Relaxed point defects in In12Ga4Ir2O15 (Pnn2)

Each is one defect in a periodic cell, named by the atoms that it adds and removes. Nearby atoms may have rearranged, and its site needn't be the most stable one. Unless it was free, the lattice is the bulk crystal's, which may come from another functional.

One interstitial Ir atom (Ga16In48Ir9O60, charge +1), loosely relaxed in r2SCAN:
133
Lattice="-6.834 0 7.4884 6.834 0 7.4884 0 19.6225 0" pbc="T T T"
In 0.135 7.364 1.538
In -0.139 12.336 1.711
In 0.097 2.605 1.793
In -0.132 17.184 1.883
O -1.61 5.777 2.043
O 1.584 13.784 2.039
O 1.682 1.266 2.236
Ga 1.59 0.079 3.666
O -2.308 1.347 3.668
O -0.112 3.723 3.67
O -3.202 3.826 3.666
Ga -1.634 4.873 3.667
In 1.72 5.011 3.671
Ir 1.625 7.668 3.669
In -3.267 9.701 3.689
In -0.131 9.76 3.66
In 2.822 10.088 3.673
Ir -1.814 11.887 3.671
In -1.804 14.557 3.671
Ga 1.561 14.673 3.675
O 3.134 15.712 3.674
O 0.052 15.82 3.674
O 2.946 18.455 3.673
O 0.035 18.685 3.677
Ga -1.936 19.186 3.677
O 1.695 1.281 5.079
O -1.613 5.777 5.293
O 1.584 13.783 5.309
In -3.264 2.36 5.375
In 3.549 2.371 5.37
In -3.603 17.058 5.424
In 3.226 17.057 5.429
O -1.913 18.389 5.42
O 4.916 18.386 5.414
In 0.103 2.598 5.549
In 3.503 7.203 5.455
In -0.131 17.186 5.466
In -3.288 7.159 5.594
In -3.563 12.277 5.59
In -0.139 12.335 5.63
O 1.58 11.005 5.678
In 3.314 12.323 5.687
O -5.014 3.986 5.809
O 1.783 3.994 5.803
In 0.122 7.368 5.79
O 5.127 8.657 5.804
O -1.832 15.628 5.762
O 4.993 15.619 5.794
O -1.717 8.452 6.188
O -5.732 8.437 7.346
Ga 5.023 9.765 7.333
In -6.686 0.068 7.42
In 0.143 0.064 7.433
Ir -1.63 2.095 7.424
Ir 5.204 2.095 7.398
In -1.669 4.741 7.441
In 5.162 4.743 7.386
Ga -5.041 4.907 7.412
Ga 1.793 4.914 7.408
O -6.633 5.928 7.36
O 3.317 6.063 7.359
Ga -5.335 10.219 7.383
Ga 1.491 10.216 7.439
O -3.377 10.75 7.367
O -0.422 10.969 7.411
O 6.416 10.965 7.413
O -3.378 13.612 7.373
O -0.292 13.692 7.4
O 6.542 13.69 7.431
Ga -1.852 14.76 7.397
Ga 4.982 14.759 7.438
In -5.257 14.882 7.405
In 1.579 14.881 7.432
Ir -5.217 17.517 7.415
Ir 1.617 17.515 7.424
In -3.158 19.439 7.42
In 3.677 19.439 7.412
O 0.198 5.93 7.459
O -3.517 6.058 7.467
O 1.081 8.439 7.472
Ga -1.812 9.767 7.485
O 3.455 10.74 7.464
O 3.457 13.608 7.458
O 5.135 8.439 8.614
O -5.051 3.99 9.019
O 1.819 3.987 9.01
O -1.706 8.656 9.01
O -1.841 15.619 9.041
O -5.256 11.006 9.149
In -3.521 12.321 9.141
O 5.002 15.628 9.072
In 3.558 7.169 9.235
In 0.165 7.385 9.178
O 1.492 11.018 9.21
In 3.273 12.262 9.236
In -0.214 12.384 9.179
In 0.123 2.613 9.283
In 3.565 2.357 9.447
In -3.331 7.204 9.369
In -3.607 17.058 9.409
In 3.232 17.061 9.414
In -0.141 17.184 9.369
O -1.916 18.387 9.423
O 4.924 18.39 9.418
In -3.293 2.367 9.451
O 1.558 13.779 9.536
O -1.623 5.839 9.562
O 1.702 1.271 9.732
Ga 1.594 0.079 11.156
O -2.34 1.354 11.156
O -0.091 3.762 11.157
O -3.225 3.869 11.155
Ga -1.634 4.875 11.154
In 1.801 5.001 11.154
Ir 1.889 7.637 11.158
Ir -1.699 8.918 11.151
In 0.609 10.068 11.153
Ir -1.876 11.912 11.158
In -1.824 14.561 11.162
Ga 1.542 14.684 11.159
O 3.128 15.701 11.161
O 0.026 15.828 11.162
O 2.95 18.453 11.162
O 0.03 18.703 11.165
Ga -1.944 19.194 11.164
O 1.711 1.278 12.571
O -1.623 5.839 12.747
O 1.557 13.781 12.783
In 0.126 2.607 13.032
In -0.141 17.188 12.957
In 0.164 7.385 13.13
O 1.497 11.02 13.099
In -0.213 12.381 13.139

One interstitial Ir atom (Ga16In48Ir9O60, charge +2, atomic moments summing to 0.9 μB), loosely relaxed in r2SCAN:
133
Lattice="-6.834 0 7.4884 6.834 0 7.4884 0 19.6225 0" pbc="T T T"
In 0.129 7.464 1.587
In -0.169 12.361 1.679
In 0.002 2.557 1.786
In -0.101 17.156 1.929
O -1.618 5.831 1.973
O 1.608 13.796 2.064
O 1.665 1.385 2.386
O -2.189 1.414 3.626
O -0.115 3.802 3.587
O -3.228 3.9 3.563
Ga -1.649 4.947 3.586
In 1.726 5.096 3.649
Ir 1.803 7.721 3.617
In -3.249 9.748 3.608
Ga 1.627 0.086 3.74
In 0.294 10.012 3.651
Ir -1.772 11.916 3.675
In -1.794 14.544 3.678
Ga 1.576 14.672 3.695
O 3.146 15.737 3.709
O 0.063 15.836 3.707
O 0.072 18.689 3.715
Ga -1.89 19.223 3.682
O 3.012 18.492 3.906
O 1.651 1.274 5.184
In -3.246 2.513 5.248
O -1.622 5.859 5.191
O 1.602 13.8 5.33
In 3.485 2.443 5.365
In 0.085 2.688 5.44
In -3.563 17.024 5.442
In 3.536 7.197 5.488
In -3.302 7.258 5.485
In 3.241 16.948 5.54
In -0.129 17.153 5.499
O -1.89 18.483 5.477
O 1.52 11.035 5.647
In -3.528 12.235 5.623
In 3.302 12.244 5.615
O -5.031 4.015 5.737
O 1.795 4.02 5.746
In 0.162 7.504 5.662
In -0.171 12.371 5.669
O 5.019 15.574 5.797
O -1.818 15.665 5.813
O 5 18.281 5.818
O -1.702 8.545 5.978
O 5.11 8.516 5.982
In -3.412 19.456 7.172
Ir 5.171 2.083 7.349
Ir -1.633 2.281 7.307
In 5.172 4.768 7.34
In -1.646 4.899 7.287
Ga -5.091 5.007 7.301
O -6.674 5.988 7.332
O 0.208 5.998 7.35
O -3.532 6.09 7.345
In 0.132 19.609 7.342
Ga 1.777 4.963 7.35
O 3.319 6.06 7.356
O -5.725 8.454 7.375
O 1.144 8.457 7.381
Ga -1.809 9.738 7.397
Ga 5.02 9.736 7.386
Ga -5.342 10.239 7.401
Ga 1.508 10.246 7.398
O -3.369 10.737 7.411
O 3.467 10.747 7.4
O -0.439 10.968 7.411
O 6.386 10.969 7.405
O -3.336 13.596 7.437
O 3.479 13.589 7.431
O -0.278 13.72 7.429
O 6.584 13.711 7.433
Ga 4.995 14.718 7.449
In -5.179 14.841 7.485
Ga -1.845 14.769 7.45
In 1.616 14.841 7.45
Ir -5.187 17.492 7.472
Ir 1.615 17.495 7.474
In 3.566 19.461 7.466
O -1.704 8.515 8.797
O 5.109 8.557 8.821
O -5.127 4.023 8.886
O 1.796 3.995 8.93
In 0.155 7.465 9.075
O -5.311 11.038 9.146
O 1.529 11.034 9.149
O 5.025 15.65 9.059
O -1.821 15.677 9.075
Ir -1.768 0.724 9.162
In -3.544 2.645 9.245
In -3.302 7.204 9.243
In 3.519 7.215 9.222
In -3.527 12.232 9.215
In 3.305 12.242 9.209
In -0.169 12.358 9.165
In 0.189 2.641 9.268
In 3.554 2.393 9.405
In 3.289 17.065 9.425
O 4.983 18.427 9.413
O -1.653 5.751 9.477
O 1.604 13.786 9.533
In -3.576 17.13 9.493
In -0.063 17.114 9.453
O 1.73 1.296 9.831
O -1.805 18.339 9.826
O -0.103 3.73 11.124
O -3.25 3.783 11.078
Ga -1.652 4.848 11.094
In 1.726 5.085 11.124
Ir 1.793 7.719 11.111
In -3.242 9.736 11.143
In -1.817 14.529 11.136
Ga 1.638 0.063 11.237
O -2.051 1.156 11.162
In 0.295 10.008 11.15
Ir -1.772 11.903 11.159
Ga 1.597 14.63 11.177
O 3.152 15.719 11.173
O 0.075 15.781 11.203
O 3.033 18.476 11.181
O 0.136 18.626 11.458
Ga -1.822 19.031 11.63
O 1.833 1.264 12.659
O -1.653 5.777 12.687
O 1.617 13.789 12.823
In 0.156 2.572 13.021
In 0.137 7.475 13.142
O 1.524 11.028 13.141
In -0.049 16.973 13.057
In -0.163 12.372 13.154
In -0.072 19.544 14.879

One interstitial In atom (Ga16In49Ir8O60, charge +3), loosely relaxed in r2SCAN:
133
Lattice="-6.834 0 7.4884 6.834 0 7.4884 0 19.6225 0" pbc="T T T"
In 0.202 7.348 1.681
In -0.231 12.4 1.654
In 0.156 2.605 1.795
In -0.144 17.238 1.849
O 1.472 13.901 2.047
O -1.535 5.805 2.076
O 1.742 1.284 2.227
Ga 1.613 0.1 3.654
O -2.283 1.38 3.659
O -0.032 3.767 3.66
O -3.187 3.859 3.659
Ga -1.596 4.834 3.658
In 1.804 5.031 3.664
Ir 1.939 7.813 3.659
In -3.218 9.703 3.67
In 0.197 9.982 3.651
Ir -1.818 11.93 3.662
In -1.822 14.606 3.661
Ga 1.468 14.825 3.663
O 3.115 15.716 3.662
O -0.029 15.931 3.661
O 2.954 18.46 3.662
O 0.038 18.743 3.661
Ga -1.922 19.216 3.659
In 3.484 9.814 5.047
O 1.748 1.292 5.074
O -1.536 5.806 5.241
O 1.467 13.901 5.277
In -3.251 2.359 5.365
In 3.602 2.366 5.37
In -3.603 17.088 5.407
In 3.219 17.076 5.418
O -1.916 18.417 5.408
O 4.912 18.396 5.409
In 0.157 2.6 5.523
In 3.618 6.959 5.498
In -3.259 7.128 5.496
In -3.622 12.369 5.513
In 3.175 12.634 5.5
In -0.142 17.241 5.472
In 0.195 7.357 5.631
O -1.659 8.523 5.749
O 1.567 11.132 5.688
In -0.23 12.395 5.666
O -5.002 3.985 5.789
O 1.846 4.023 5.774
O -1.856 15.637 5.772
O 4.963 15.602 5.754
O 5.132 8.446 6.048
Ga -1.687 9.581 7.244
O 3.441 10.257 7.199
In -5.316 14.921 7.321
In -6.641 0.091 7.41
In 0.192 0.092 7.405
Ir -1.588 2.092 7.388
Ir 5.244 2.094 7.417
In -1.574 4.714 7.352
Ga -5.008 4.88 7.396
Ga 1.831 4.884 7.411
O -6.574 5.935 7.43
O 0.262 5.936 7.371
O -3.458 6.016 7.383
O 3.378 6.021 7.423
O 0.868 8.507 7.35
Ga -5.371 10.233 7.41
Ga 1.457 10.234 7.4
O -0.497 10.974 7.374
O 6.338 10.97 7.434
O -3.422 13.579 7.385
O 3.414 13.582 7.424
O -0.333 13.698 7.432
O 6.502 13.697 7.378
Ga -1.898 14.771 7.397
Ga 4.938 14.774 7.408
Ir -5.215 17.527 7.396
Ir 1.621 17.529 7.419
In -3.122 19.441 7.394
In 3.712 19.442 7.416
In 5.256 4.715 7.453
O -5.945 8.501 7.456
In 1.516 14.924 7.491
Ga 5.143 9.579 7.565
O -3.386 10.268 7.627
O -1.701 8.443 8.76
O -4.988 4.023 9.033
O 1.834 3.986 9.016
O 4.978 15.637 9.036
In 0.196 7.368 9.089
O 5.194 8.519 9.058
O -5.272 11.131 9.123
O 1.534 11.089 9.071
O -1.874 15.601 9.053
In -0.236 12.335 9.158
In 0.151 2.587 9.267
In -3.217 6.952 9.306
In 3.582 7.136 9.312
In 3.216 12.361 9.291
In -3.659 12.623 9.308
In -3.232 2.364 9.436
In 3.583 2.357 9.441
In -3.617 17.077 9.395
In 3.23 17.089 9.402
In -0.145 17.228 9.352
O -1.922 18.396 9.406
O 4.918 18.417 9.399
O -1.502 5.733 9.545
O 1.511 13.796 9.549
O 1.731 1.26 9.716
In -3.325 9.797 9.772
Ga 1.604 0.083 11.146
O -2.287 1.365 11.149
O -0.024 3.692 11.148
O -3.176 3.863 11.147
Ga -1.549 4.793 11.148
In 1.788 5.012 11.149
In 0.268 9.922 11.147
Ir -1.911 11.836 11.149
In -1.795 14.595 11.146
Ga 1.519 14.743 11.145
O 3.112 15.725 11.148
O 0.004 15.861 11.147
O 2.965 18.466 11.148
Ir 1.815 7.696 11.152
O 0.035 18.705 11.152
Ga -1.939 19.198 11.153
O 1.736 1.265 12.57
O -1.504 5.735 12.748
O 1.508 13.796 12.743
In -0.142 17.228 12.946
In 0.15 2.582 13.027
In -0.235 12.331 13.141
In 0.195 7.372 13.203
O 1.537 11.086 13.225

One interstitial In atom (Ga16In49Ir8O60, charge +1), relaxed in r2SCAN:
133
Lattice="-6.834 0 7.4884 6.834 0 7.4884 0 19.6225 0" pbc="T T T"
In 0.15 7.327 1.566
In -0.122 12.337 1.742
In 0.095 2.612 1.796
In -0.128 17.192 1.885
O -1.609 5.791 2.048
O 1.614 13.785 2.043
O 1.678 1.266 2.233
Ga 1.592 0.081 3.664
O -2.32 1.36 3.666
O -0.104 3.739 3.673
O -3.218 3.857 3.667
Ga -1.633 4.872 3.669
In 1.748 5.01 3.674
Ir 1.652 7.663 3.67
In -0.348 9.608 3.663
In -3.267 9.703 3.678
In 2.541 10.204 3.669
Ir -1.828 11.913 3.668
In -1.804 14.572 3.672
Ga 1.576 14.682 3.672
O 3.153 15.718 3.671
O 0.066 15.83 3.672
O 2.948 18.458 3.67
O 0.032 18.697 3.675
Ga -1.94 19.198 3.674
O 1.694 1.283 5.076
O -1.611 5.789 5.29
O 1.613 13.783 5.299
In -3.273 2.373 5.372
In 3.55 2.359 5.373
In -3.606 17.066 5.42
In 3.234 17.058 5.427
O -1.915 18.398 5.415
O 4.92 18.386 5.413
In -3.283 7.159 5.55
In 3.479 7.185 5.52
In -0.128 17.2 5.46
In 0.105 2.603 5.551
In -3.55 12.299 5.601
In -0.124 12.333 5.597
O 1.616 11.044 5.668
In 3.368 12.325 5.7
O -5.037 3.987 5.793
O 1.787 3.993 5.817
In 0.144 7.33 5.769
O -1.673 8.595 5.797
O -1.826 15.644 5.755
O 5.004 15.621 5.798
O 5.105 8.408 6.221
Ga -1.794 9.72 7.293
In -6.688 0.068 7.434
In 0.147 0.068 7.434
Ir -1.634 2.091 7.417
Ir 5.199 2.091 7.406
In 5.15 4.736 7.37
Ga -5.045 4.893 7.401
Ga 1.781 4.895 7.43
O -6.639 5.916 7.378
O 0.191 5.919 7.449
O -3.527 6.044 7.418
O 3.303 6.044 7.416
O -5.696 8.426 7.4
O 1.139 8.424 7.424
Ga -5.308 10.21 7.419
Ga 1.523 10.208 7.403
O -3.339 10.736 7.372
O -0.412 10.938 7.365
O -3.36 13.622 7.376
O -0.287 13.684 7.376
Ga -1.834 14.773 7.384
Ga 4.994 14.773 7.443
In -5.25 14.884 7.414
In 1.584 14.883 7.417
Ir -5.214 17.517 7.414
Ir 1.62 17.517 7.416
In -3.157 19.439 7.411
In 3.677 19.438 7.418
In -1.682 4.736 7.462
Ga 5.044 9.724 7.524
O 3.495 10.736 7.455
O 6.426 10.942 7.458
O 3.471 13.62 7.453
O 6.545 13.687 7.452
O -1.725 8.397 8.587
O -5.047 3.99 9.014
O 1.793 3.984 9.037
O 5.171 8.592 9.014
O -1.827 15.62 9.031
In 0.142 7.387 9.132
O 1.514 11.06 9.13
In -3.463 12.323 9.125
In -0.214 12.372 9.129
O 5.007 15.643 9.074
O -5.217 11.045 9.157
In 3.284 12.292 9.224
In 0.098 2.603 9.297
In -3.344 7.188 9.317
In 3.555 7.166 9.283
In -3.295 2.356 9.449
In 3.549 2.369 9.448
In -3.598 17.06 9.405
In 3.23 17.068 9.412
In -0.135 17.185 9.365
O -1.91 18.387 9.42
O 4.924 18.398 9.418
O 1.545 13.786 9.532
O -1.654 5.785 9.559
O 1.69 1.266 9.722
Ga 1.592 0.082 11.152
O -2.326 1.35 11.155
O -0.112 3.746 11.163
O -3.243 3.833 11.158
Ga -1.66 4.861 11.163
In 1.752 5.018 11.162
Ir 1.827 7.674 11.159
In -1.771 9.028 11.168
In 0.71 10.211 11.155
Ir -1.826 11.878 11.159
In -1.806 14.56 11.16
Ga 1.541 14.686 11.158
O 3.121 15.711 11.159
O 0.032 15.838 11.161
O 2.951 18.461 11.159
O 0.033 18.7 11.164
Ga -1.94 19.19 11.163
O 1.707 1.284 12.563
O -1.658 5.787 12.765
O 1.546 13.788 12.785
In 0.111 2.594 13.03
In -0.135 17.192 12.957
In 0.143 7.385 13.184
O 1.517 11.062 13.18
In -0.213 12.374 13.187

One interstitial In atom (Ga16In49Ir8O60, charge +2, atomic moments summing to 0.8 μB), loosely relaxed in r2SCAN:
133
Lattice="-6.834 0 7.4884 6.834 0 7.4884 0 19.6225 0" pbc="T T T"
In 0.156 7.322 1.569
In -0.134 12.345 1.734
In 0.103 2.605 1.797
In -0.125 17.192 1.885
O 1.611 13.777 2.044
O -1.598 5.798 2.056
O 1.687 1.265 2.233
Ga 1.595 0.078 3.663
O -2.307 1.358 3.664
O -0.093 3.742 3.671
O -3.211 3.853 3.666
Ga -1.627 4.863 3.666
In 1.751 5.005 3.673
Ir 1.686 7.684 3.67
In -0.359 9.602 3.658
In -3.278 9.702 3.687
In 2.469 10.252 3.668
Ir -1.828 11.897 3.668
In -1.801 14.571 3.672
Ga 1.574 14.681 3.673
O 3.151 15.711 3.671
O 0.064 15.82 3.673
O 2.952 18.455 3.67
O 0.036 18.69 3.674
Ga -1.936 19.193 3.673
O 1.702 1.282 5.074
O -1.6 5.798 5.279
O 1.612 13.775 5.299
In -3.266 2.359 5.37
In 3.559 2.352 5.37
In -3.603 17.065 5.418
In 3.233 17.061 5.426
O -1.911 18.396 5.417
O 4.922 18.383 5.413
In 0.112 2.596 5.547
In -3.284 7.151 5.547
In 3.468 7.166 5.539
In -0.125 17.2 5.46
In -3.556 12.297 5.596
In -0.134 12.34 5.606
O 1.608 11.039 5.66
In 3.359 12.34 5.712
O -1.824 15.636 5.75
O -5.032 3.989 5.789
O 1.79 4.002 5.809
In 0.146 7.329 5.762
O 5.002 15.609 5.791
O -1.682 8.556 5.911
O 5.103 8.501 6.057
In -6.681 0.067 7.431
In 0.155 0.068 7.432
Ir -1.627 2.09 7.42
Ir 5.206 2.09 7.41
In -1.671 4.726 7.45
In 5.16 4.726 7.377
Ga -5.043 4.884 7.399
Ga 1.784 4.886 7.428
O -6.635 5.918 7.378
O 0.195 5.922 7.444
O -3.521 6.046 7.417
O 3.309 6.047 7.416
O -5.705 8.425 7.398
O 1.127 8.425 7.424
Ga -1.797 9.728 7.361
Ga -5.318 10.208 7.408
Ga 1.515 10.207 7.414
O -3.357 10.735 7.372
O -0.407 10.943 7.382
O 6.427 10.943 7.444
O -3.361 13.619 7.367
O -0.29 13.683 7.38
O 6.541 13.684 7.448
Ga -1.836 14.778 7.384
Ga 4.991 14.778 7.444
In -5.253 14.889 7.413
In 1.581 14.888 7.419
Ir -5.212 17.515 7.417
Ir 1.623 17.515 7.421
In -3.147 19.433 7.409
In 3.686 19.433 7.419
Ga 5.037 9.728 7.47
O 3.476 10.733 7.459
O 3.471 13.616 7.462
O -1.723 8.496 8.767
O 5.167 8.55 8.911
O -5.043 3.999 9.019
O 1.798 3.988 9.038
O -1.829 15.608 9.038
In 0.156 7.375 9.127
In -3.473 12.338 9.113
In -0.214 12.384 9.137
O 5.009 15.634 9.08
O -5.228 11.042 9.164
O 1.503 11.038 9.17
In 3.278 12.289 9.231
In 0.104 2.597 9.299
In -3.355 7.166 9.297
In 3.556 7.158 9.286
In -3.286 2.35 9.449
In 3.556 2.357 9.448
In -3.599 17.062 9.406
In 3.233 17.066 9.414
In -0.133 17.187 9.366
O -1.909 18.384 9.417
O 4.927 18.396 9.414
O 1.542 13.773 9.537
O -1.644 5.814 9.564
O 1.695 1.263 9.722
Ga 1.595 0.076 11.151
O -2.313 1.352 11.153
O -3.234 3.844 11.157
O -0.105 3.756 11.162
Ga -1.652 4.865 11.161
In 1.763 5.006 11.161
Ir 1.822 7.673 11.158
In -1.852 9.156 11.168
In 0.709 10.173 11.154
Ir -1.845 11.873 11.159
In -1.808 14.572 11.16
Ga 1.542 14.686 11.159
O 3.125 15.7 11.16
O 0.029 15.827 11.161
O 2.956 18.455 11.158
O 0.036 18.692 11.162
Ga -1.937 19.188 11.161
O 1.712 1.28 12.56
O -1.649 5.816 12.757
O 1.542 13.773 12.781
In 0.116 2.587 13.026
In -0.132 17.193 12.956
O 1.505 11.04 13.142
In 0.153 7.374 13.187
In -0.215 12.383 13.181

O in place of one Ga atom (Ga15In48Ir8O61, charge +1, atomic moments summing to 1.7 μB), loosely relaxed in r2SCAN:
132
Lattice="-6.834 0 7.4884 6.834 0 7.4884 0 19.6225 0" pbc="T T T"
In 0.103 7.405 1.617
O 1.528 10.991 1.691
In -0.155 12.375 1.674
In 0.105 2.604 1.794
In -0.106 17.189 1.889
O -1.644 5.806 2.065
O 1.626 13.756 2.059
O 1.688 1.259 2.231
Ga -1.68 4.833 3.639
In 0.242 9.967 3.561
Ga 1.602 0.079 3.666
O -2.322 1.35 3.668
O -0.126 3.738 3.665
O -3.255 3.818 3.659
In 1.75 5.011 3.654
Ir 1.747 7.654 3.673
Ir -1.803 11.907 3.667
In -1.752 14.572 3.703
Ga 1.599 14.66 3.685
O 3.177 15.7 3.672
O 0.105 15.831 3.688
O 2.961 18.455 3.67
O 0.044 18.694 3.681
Ga -1.931 19.192 3.675
In 3.349 9.829 3.767
O 1.633 11.166 4.873
O 1.694 1.299 5.068
O -1.696 5.793 5.235
In -3.28 2.354 5.378
In 3.552 2.354 5.38
O 1.631 13.814 5.351
In -3.584 17.054 5.42
In 3.259 17.057 5.422
O -1.901 18.397 5.421
O 4.941 18.402 5.416
In 0.105 2.619 5.547
In 3.525 7.193 5.516
In -0.038 7.259 5.527
In -0.109 17.203 5.474
In -3.372 7.253 5.565
In -3.525 12.224 5.635
In -0.077 12.308 5.675
In 3.303 12.294 5.704
O -5.042 3.991 5.823
O 1.754 4.03 5.822
O -1.807 15.641 5.786
O 5.054 15.652 5.762
O -1.711 8.496 6.028
O 5.091 8.533 6.024
In -6.675 0.059 7.428
In 0.173 0.097 7.421
Ir -1.633 2.111 7.42
Ir 5.205 2.098 7.408
In 5.133 4.747 7.416
In -1.705 4.756 7.414
Ga -5.073 4.925 7.421
Ga 1.737 4.967 7.417
O -6.669 5.935 7.417
O -3.535 6.068 7.42
O 0.155 6.05 7.414
O 3.282 6.085 7.416
O -5.692 8.405 7.411
O 1.325 8.473 7.41
Ga -1.78 9.737 7.414
O 1.562 9.708 7.415
Ga 5.017 9.772 7.414
Ga -5.346 10.202 7.41
O -3.386 10.697 7.406
O 6.451 10.949 7.413
O 3.638 11.006 7.425
O -0.502 11.061 7.413
O -3.342 13.58 7.407
O -0.24 13.719 7.406
O 3.497 13.717 7.416
O 6.586 13.717 7.416
Ga -1.822 14.743 7.409
Ga 5.035 14.812 7.413
In -5.192 14.873 7.414
In 1.615 14.93 7.411
Ir -5.189 17.51 7.417
Ir 1.654 17.554 7.415
In -3.128 19.428 7.414
In 3.705 19.439 7.412
O -1.7 8.497 8.802
O 5.095 8.533 8.803
O -5.045 3.988 9.016
O 1.752 4.03 9.012
O -1.805 15.639 9.035
In -0.09 12.325 9.132
O 5.053 15.656 9.061
In -3.519 12.215 9.168
In 3.291 12.297 9.154
In 0.1 2.623 9.29
In 3.528 7.194 9.314
In -3.362 7.253 9.277
In -0.029 7.255 9.299
In -3.289 2.35 9.45
In 3.545 2.35 9.444
In -3.58 17.053 9.409
In 3.262 17.061 9.404
In -0.107 17.2 9.353
O -1.897 18.395 9.413
O 4.946 18.404 9.416
O 1.615 13.82 9.473
O -1.688 5.794 9.598
O 1.684 1.286 9.739
O 1.561 11.171 9.96
In 3.366 9.83 11.059
In -1.744 14.579 11.121
Ga 1.601 14.666 11.14
O 0.104 15.838 11.138
Ga 1.603 0.08 11.153
O -2.323 1.349 11.157
O -0.121 3.736 11.174
O -3.25 3.819 11.17
Ga -1.673 4.832 11.192
In 1.748 5.012 11.188
Ir 1.752 7.664 11.157
Ir -1.805 11.91 11.155
O 3.174 15.705 11.154
O 2.962 18.457 11.157
O 0.045 18.696 11.155
Ga -1.931 19.191 11.16
In 0.245 9.96 11.281
O 1.701 1.271 12.576
O -1.643 5.804 12.767
O 1.612 13.76 12.763
In -0.106 17.195 12.942
In 0.116 2.598 13.045
O 1.518 10.991 13.127
In 0.098 7.401 13.211
In -0.161 12.381 13.159

O in place of one Ga atom (Ga15In48Ir8O61, charge +3), loosely relaxed in r2SCAN:
132
Lattice="-6.834 0 7.4884 6.834 0 7.4884 0 19.6225 0" pbc="T T T"
In 0.088 7.413 1.622
O 1.489 10.988 1.702
In -0.173 12.432 1.663
In 0.108 2.624 1.817
In -0.094 17.194 1.877
O -1.628 5.832 2.078
O 1.636 13.749 2.05
O 1.688 1.275 2.245
In 0.228 9.983 3.454
O -2.315 1.355 3.649
Ga 1.607 0.076 3.67
O -3.252 3.835 3.654
O -0.123 3.769 3.682
Ga -1.683 4.855 3.653
In 1.749 5.004 3.694
Ir 1.747 7.675 3.692
Ir -1.808 11.912 3.664
In -1.726 14.586 3.697
Ga 1.618 14.65 3.679
O 3.191 15.687 3.67
O 0.125 15.819 3.681
O 2.972 18.453 3.671
O 0.049 18.685 3.669
Ga -1.924 19.193 3.665
O 1.591 11.065 4.818
O 1.693 1.288 5.082
O -1.714 5.82 5.247
O 1.641 13.757 5.333
In -3.273 2.348 5.358
In 3.549 2.353 5.394
In -3.568 17.05 5.417
In 3.265 17.051 5.413
O -1.889 18.402 5.418
O 4.944 18.408 5.437
In 3.528 7.194 5.542
In -0.1 17.2 5.464
In 0.108 2.613 5.551
In -3.374 7.271 5.572
In -0.03 7.265 5.573
In -3.527 12.219 5.66
In 3.288 12.234 5.688
In -0.076 12.301 5.664
O -5.048 4.037 5.804
O 1.763 4.032 5.82
O -1.783 15.63 5.778
O 5.057 15.646 5.756
O -1.713 8.524 6.009
O 5.082 8.558 6.01
In -6.606 0.099 7.425
In 0.165 0.081 7.434
Ir -1.638 2.117 7.414
Ir 5.227 2.112 7.419
In -1.721 4.761 7.418
In 5.14 4.756 7.42
Ga -5.081 4.938 7.422
Ga 1.741 4.96 7.42
O -6.674 5.959 7.421
O 0.147 6.021 7.416
O -3.548 6.092 7.423
O 3.285 6.084 7.421
O -5.711 8.42 7.421
O 1.138 8.471 7.406
Ga -1.796 9.74 7.412
O 1.365 9.741 7.412
Ga 4.99 9.777 7.416
Ga -5.381 10.217 7.419
O -3.399 10.711 7.421
O 3.518 10.914 7.407
O -0.491 11.049 7.408
O 6.401 10.981 7.416
O -3.32 13.579 7.412
O -0.22 13.697 7.408
O 3.515 13.662 7.407
O 6.599 13.742 7.409
Ga -1.796 14.74 7.408
Ga 5.026 14.81 7.408
In -5.163 14.886 7.411
In 1.635 14.895 7.409
Ir -5.173 17.522 7.413
Ir 1.664 17.526 7.415
In -3.123 19.427 7.41
In 3.801 19.39 7.413
O -1.703 8.521 8.812
O 5.086 8.554 8.816
O -5.053 4.042 9.044
O 1.76 4.028 9.017
O -1.783 15.628 9.041
In 3.284 12.23 9.129
In -0.076 12.303 9.148
O 5.057 15.644 9.063
In -3.529 12.224 9.17
In 0.097 2.622 9.289
In 3.528 7.198 9.302
In -3.365 7.275 9.268
In -0.02 7.266 9.259
In 3.538 2.347 9.43
In -3.565 17.053 9.408
In 3.267 17.051 9.413
In -0.098 17.193 9.363
O -1.885 18.401 9.412
O 4.948 18.405 9.395
In -3.281 2.348 9.468
O 1.638 13.763 9.48
O -1.71 5.822 9.593
O 1.677 1.272 9.722
O 1.576 11.083 10.001
Ga 1.606 0.074 11.148
In 3.392 9.825 11.105
In -1.727 14.585 11.127
Ga 1.62 14.645 11.138
O 0.127 15.815 11.143
O -2.315 1.356 11.176
O -3.248 3.841 11.178
O -0.12 3.765 11.162
Ga -1.674 4.856 11.186
In 1.749 5.006 11.155
Ir 1.742 7.669 11.151
In -3.417 9.819 11.207
Ir -1.798 11.914 11.157
O 3.192 15.684 11.155
O 2.972 18.452 11.155
O 0.047 18.683 11.165
Ga -1.927 19.193 11.167
In 0.225 9.971 11.358
O 1.701 1.286 12.56
O -1.63 5.83 12.763
O 1.64 13.745 12.768
In -0.095 17.199 12.949
In 0.119 2.617 13.028
O 1.495 10.983 13.134
In 0.087 7.413 13.215
In -0.164 12.421 13.161
